Relaxed surfaces of Ni3Rh2 (Immm)

Miller indices refer to the conventional cell with roughly a = 2.6 Å, b = 3.6 Å, c = 13.1 Å. A slab's termination, or an adsorbate's site, needn't be the most stable one. Unless it was free, the lattice is the bulk crystal's, which may come from another functional.

A (110) slab (15 Ni and 10 Rh atoms, net moment 23.3 μB), relaxed in r2SCAN:
25
Lattice="4.4492 0 0 -2.2246 6.4355 0 0 0 22.7817" pbc="T T F"
Ni 4.415 0 7.226
Rh 2.222 1.332 7.18
Ni -0.042 2.578 7.24
Ni 2.182 3.858 7.24
Rh -0.003 5.103 7.18
Ni 2.912 0 9.268
Rh 0.697 1.326 9.267
Ni 2.911 2.58 9.291
Ni 0.686 3.855 9.291
Rh -1.527 5.11 9.267
Ni 1.407 0 11.391
Rh 3.632 1.322 11.391
Ni 1.407 2.581 11.391
Ni -0.818 3.855 11.391
Rh 1.407 5.114 11.391
Ni 4.351 0 13.514
Rh 2.117 1.326 13.515
Ni -0.097 2.58 13.491
Ni 2.128 3.855 13.491
Rh -0.108 5.11 13.515
Ni 2.856 2.578 15.542
Ni 0.632 3.858 15.542
Ni 2.849 0 15.555
Rh 0.592 1.332 15.602
Rh -1.632 5.103 15.602

A (110) slab with O added as an adsorbate (30 Ni, 1 O and 20 Rh atoms, net moment 46.1 μB), relaxed in r2SCAN with the first 30 atoms held:
51
Lattice="2.2246 6.4355 0 -8.8984 0 0 0 0 22.7817" pbc="T T F"
Rh -6.677 1.332 5.93
Rh -2.227 1.332 5.93
Rh -4.452 5.103 5.93
Rh -0.003 5.103 5.93
Ni -4.484 0 5.976
Ni -0.035 0 5.976
Ni -4.491 2.578 5.99
Ni -0.042 2.578 5.99
Ni -6.716 3.858 5.99
Ni -2.267 3.858 5.99
Ni -5.987 0 8.018
Ni -1.537 0 8.018
Rh -8.201 1.326 8.017
Rh -3.752 1.326 8.017
Ni -5.988 2.58 8.041
Ni -1.538 2.58 8.041
Ni -3.763 3.855 8.041
Ni 0.686 3.855 8.041
Rh -5.976 5.11 8.017
Rh -1.527 5.11 8.017
Ni -7.491 0 10.141
Ni -3.042 0 10.141
Rh -5.267 1.322 10.141
Rh -0.818 1.322 10.141
Ni -7.491 2.581 10.141
Ni -3.042 2.581 10.141
Ni -5.267 3.855 10.141
Ni -0.818 3.855 10.141
Rh -3.042 5.114 10.141
Rh 1.407 5.114 10.141
Ni -4.55 2.582 12.231
Ni -0.095 2.58 12.235
Ni -6.784 3.854 12.248
Ni -2.317 3.87 12.243
Ni -2.319 6.43 12.247
Ni -0.102 0.009 12.263
Rh -6.782 1.327 12.257
Rh -2.342 1.343 12.263
Rh -4.562 5.111 12.251
Rh -0.112 5.11 12.272
Ni -1.584 0.047 14.289
Rh -3.87 1.32 14.336
Ni -6.031 2.572 14.281
Ni -3.862 3.864 14.281
Rh -6.08 5.1 14.34
Ni -3.816 6.421 14.295
Rh -8.258 1.275 14.356
Ni -1.619 2.529 14.356
Ni 0.673 3.846 14.364
Rh -1.644 5.148 14.426
O -0.794 3.716 15.481

A (110) slab with O added as an adsorbate (30 Ni, 1 O and 20 Rh atoms, net moment 45.6 μB), relaxed in r2SCAN with the first 30 atoms held:
51
Lattice="2.2246 6.4355 0 -8.8984 0 0 0 0 22.7817" pbc="T T F"
Rh -6.677 1.332 5.93
Rh -2.227 1.332 5.93
Rh -4.452 5.103 5.93
Rh -0.003 5.103 5.93
Ni -4.484 0 5.976
Ni -0.035 0 5.976
Ni -4.491 2.578 5.99
Ni -0.042 2.578 5.99
Ni -6.716 3.858 5.99
Ni -2.267 3.858 5.99
Ni -5.987 0 8.018
Ni -1.537 0 8.018
Rh -8.201 1.326 8.017
Rh -3.752 1.326 8.017
Ni -5.988 2.58 8.041
Ni -1.538 2.58 8.041
Ni -3.763 3.855 8.041
Ni 0.686 3.855 8.041
Rh -5.976 5.11 8.017
Rh -1.527 5.11 8.017
Ni -7.491 0 10.141
Ni -3.042 0 10.141
Rh -5.267 1.322 10.141
Rh -0.818 1.322 10.141
Ni -7.491 2.581 10.141
Ni -3.042 2.581 10.141
Ni -5.267 3.855 10.141
Ni -0.818 3.855 10.141
Rh -3.042 5.114 10.141
Rh 1.407 5.114 10.141
Ni -0.097 0.005 12.244
Ni -4.549 2.581 12.234
Ni -0.096 2.575 12.224
Ni -6.774 3.865 12.226
Ni -2.319 3.85 12.23
Rh -6.791 1.328 12.266
Rh -2.332 1.324 12.257
Rh -4.566 5.113 12.266
Rh -0.108 5.107 12.259
Ni -2.336 6.43 12.271
Ni -1.634 0.006 14.303
Rh -3.85 1.326 14.338
Ni -6.018 2.631 14.256
Ni -1.573 2.573 14.283
Ni -3.783 3.81 14.267
Ni 0.645 3.858 14.269
Rh -1.622 5.093 14.343
Rh -8.313 1.372 14.427
Rh -6.091 5.086 14.422
Ni -3.781 6.432 14.388
O -7.439 0.009 15.555

A (110) slab with O added as an adsorbate (30 Ni, 1 O and 20 Rh atoms, net moment 46.2 μB), relaxed in r2SCAN with the first 30 atoms held:
51
Lattice="2.2246 6.4355 0 -8.8984 0 0 0 0 22.7817" pbc="T T F"
Rh -6.677 1.332 5.93
Rh -2.227 1.332 5.93
Rh -4.452 5.103 5.93
Rh -0.003 5.103 5.93
Ni -4.484 0 5.976
Ni -0.035 0 5.976
Ni -4.491 2.578 5.99
Ni -0.042 2.578 5.99
Ni -6.716 3.858 5.99
Ni -2.267 3.858 5.99
Ni -5.987 0 8.018
Ni -1.537 0 8.018
Rh -8.201 1.326 8.017
Rh -3.752 1.326 8.017
Ni -5.988 2.58 8.041
Ni -1.538 2.58 8.041
Ni -3.763 3.855 8.041
Ni 0.686 3.855 8.041
Rh -5.976 5.11 8.017
Rh -1.527 5.11 8.017
Ni -7.491 0 10.141
Ni -3.042 0 10.141
Rh -5.267 1.322 10.141
Rh -0.818 1.322 10.141
Ni -7.491 2.581 10.141
Ni -3.042 2.581 10.141
Ni -5.267 3.855 10.141
Ni -0.818 3.855 10.141
Rh -3.042 5.114 10.141
Rh 1.407 5.114 10.141
Ni -4.535 2.574 12.209
Ni -0.086 2.584 12.222
Ni -6.763 3.853 12.247
Ni -2.32 3.862 12.239
Ni -4.544 0.011 12.261
Ni -0.092 0.002 12.258
Rh -6.768 1.337 12.275
Rh -2.347 1.339 12.267
Rh -4.558 5.095 12.27
Rh -0.107 5.115 12.252
Ni -1.61 0.014 14.297
Rh -8.303 1.342 14.347
Ni -1.545 2.578 14.258
Ni -3.772 3.895 14.346
Ni 0.615 3.872 14.287
Rh -1.612 5.119 14.35
Rh -6.113 5.159 14.343
Ni -3.834 6.405 14.29
Rh -3.835 1.277 14.434
Ni -6.106 2.592 14.381
O -4.643 2.76 15.472

A (015) slab (15 Ni and 10 Rh atoms, net moment 23.1 μB), relaxed in r2SCAN:
25
Lattice="2.6014 0 0 1.3007 11.0833 0 0 0 22.7895" pbc="T T F"
Rh 1.301 8.125 7.189
Ni 2.601 1.44 7.255
Rh 1.301 3.643 7.255
Ni 2.601 5.868 7.252
Ni 2.601 10.342 7.252
Ni 1.301 2.185 9.272
Ni 2.601 4.386 9.293
Rh 1.301 6.592 9.32
Ni 2.601 8.825 9.279
Rh 1.301 11.063 9.287
Ni 1.301 0.671 11.395
Rh 2.601 2.917 11.356
Ni 1.301 5.111 11.379
Ni 2.601 7.314 11.411
Rh 1.301 9.508 11.434
Rh 2.601 1.363 13.502
Ni 1.301 3.6 13.51
Rh 2.601 5.834 13.469
Ni 1.301 8.04 13.497
Ni 2.601 10.241 13.518
Ni 1.301 2.083 15.537
Ni 1.301 6.558 15.537
Rh 2.601 8.783 15.534
Ni 1.301 10.986 15.534
Rh 2.601 4.3 15.601

A (001) slab (6 Ni and 4 Rh atoms, net moment 9.4 μB), relaxed in r2SCAN:
10
Lattice="2.6014 0 0 0 3.6094 0 0 0 25.9374" pbc="T T F"
Ni 0 0 7.265
Rh 1.301 1.805 8.385
Ni 0 0 9.796
Rh 1.301 1.805 11.079
Ni 0 0 12.338
Ni 1.301 1.805 13.6
Rh 0 0 14.858
Ni 1.301 1.805 16.141
Rh 0 0 17.552
Ni 1.301 1.805 18.673

A (013) slab (12 Ni and 8 Rh atoms, net moment 18.6 μB), relaxed in r2SCAN:
20
Lattice="2.6014 0 0 1.3007 8.41 0 0 0 24.8269" pbc="T T F"
Ni 1.301 6.508 7.352
Rh 1.301 0.176 7.798
Ni 2.601 2.314 8.327
Rh 1.301 4.47 8.733
Ni 2.601 6.638 9.41
Ni 2.601 0.365 9.949
Rh 1.301 2.487 10.511
Ni 2.601 4.671 10.966
Rh 1.301 6.84 11.597
Ni 1.301 0.543 12.131
Ni 2.601 2.665 12.695
Rh 1.301 4.778 13.23
Ni 2.601 6.947 13.861
Rh 2.601 0.721 14.315
Ni 1.301 2.843 14.878
Ni 2.601 4.98 15.417
Rh 1.301 7.148 16.094
Ni 1.301 0.894 16.499
Rh 2.601 3.032 17.029
Ni 1.301 5.11 17.475

A (017) slab (21 Ni and 14 Rh atoms, net moment 32.5 μB), relaxed in r2SCAN:
35
Lattice="2.6014 0 0 1.3007 14.1777 0 0 0 25.493" pbc="T T F"
Ni 1.301 9.418 7.314
Rh 2.601 7.273 7.503
Ni 1.301 5.082 7.903
Rh 2.601 2.903 8.228
Ni 1.301 0.738 8.535
Ni 1.301 12.784 8.821
Rh 2.601 10.629 9.069
Ni 1.301 8.342 9.451
Rh 2.601 6.125 9.845
Ni 1.301 3.942 10.132
Ni 2.601 1.755 10.433
Rh 2.601 13.751 10.754
Ni 1.301 11.547 11.119
Rh 2.601 9.345 11.437
Ni 1.301 7.159 11.786
Ni 2.601 4.976 12.089
Rh 1.301 2.799 12.376
Ni 2.601 0.59 12.746
Rh 2.601 12.559 13.117
Ni 1.301 10.381 13.404
Ni 2.601 8.198 13.707
Rh 1.301 6.013 14.056
Ni 2.601 3.811 14.374
Rh 1.301 1.606 14.739
Ni 1.301 13.602 15.06
Ni 2.601 11.416 15.361
Rh 1.301 9.233 15.648
Ni 2.601 7.015 16.042
Rh 1.301 4.728 16.423
Ni 2.601 2.574 16.672
Ni 1.301 0.441 16.958
Rh 1.301 12.454 17.265
Ni 2.601 10.275 17.59
Rh 1.301 8.085 17.99
Ni 2.601 5.94 18.179
